Relaxed surfaces of MgCaTm5S8 (Immm)

Miller indices refer to the conventional cell with roughly a = 7.7 Å, b = 7.7 Å, c = 10.8 Å. A slab's termination, or an adsorbate's site, needn't be the most stable one. Unless it was free, the lattice is the bulk crystal's, which may come from another functional.

A (110) slab (2 Ca, 2 Mg, 16 S and 10 Tm atoms), relaxed in r2SCAN with the first 15 atoms held:
30
Lattice="7.6649 0 0 0.0191 7.6649 0 0 0 23.5712" pbc="T T F"
S 0.045 0.044 10.306
S 3.833 0.035 10.4
Tm 1.939 1.934 10.4
Tm 5.771 1.934 10.4
S 0.044 3.833 10.4
Tm 1.948 5.766 10.4
Ca 5.781 5.766 10.4
S 3.833 3.823 10.495
Tm 3.832 0 13.114
S 1.988 1.983 13.076
S 5.713 1.957 13.114
Tm 0.01 3.832 13.114
Mg 3.842 3.832 13.114
S 1.971 5.708 13.114
S 5.696 5.682 13.151
S 1.852 1.847 7.647
S 5.916 5.901 7.554
S 5.855 1.882 7.687
S 1.897 5.85 7.687
Mg 0.024 0.024 7.817
Tm 3.869 0.026 7.801
Tm 0.035 3.869 7.801
Tm 5.761 1.874 15.657
Tm 5.761 5.747 15.677
Tm 1.888 5.756 15.657
Ca 1.878 1.873 15.772
S 3.856 3.846 15.905
S 7.629 3.845 15.944
S 3.864 7.62 15.944
S 7.617 7.598 16.206

A (001) slab (2 Ca, 2 Mg, 16 S and 10 Tm atoms), relaxed in r2SCAN with the first 15 atoms held:
30
Lattice="7.6392 0 0 0 7.7095 0 0 0 23.4776" pbc="T T F"
Ca 3.82 0 10.415
S 1.95 2.021 10.415
S 5.689 2.021 10.415
Tm 0 3.855 10.415
Mg 3.82 3.855 10.415
S 1.95 5.689 10.415
S 5.689 5.689 10.415
S 3.82 0 13.145
Tm 1.91 1.927 13.121
Tm 5.729 1.927 13.121
S 0 3.855 13.097
S 3.82 3.855 13.063
Tm 1.91 5.782 13.121
Tm 5.729 5.782 13.121
S 0 0 13.179
S 0 0 7.421
S 3.82 0 7.525
S 0 3.855 7.573
S 3.82 3.855 7.623
Tm 1.868 1.934 7.871
Tm 5.772 1.934 7.871
Tm 1.868 5.775 7.871
Tm 5.772 5.775 7.871
Mg 0 0 15.68
Tm 3.82 0 15.756
S 1.853 1.785 15.815
S 5.786 1.785 15.815
S 1.853 5.925 15.815
S 5.786 5.925 15.815
Ca 0 3.855 15.912
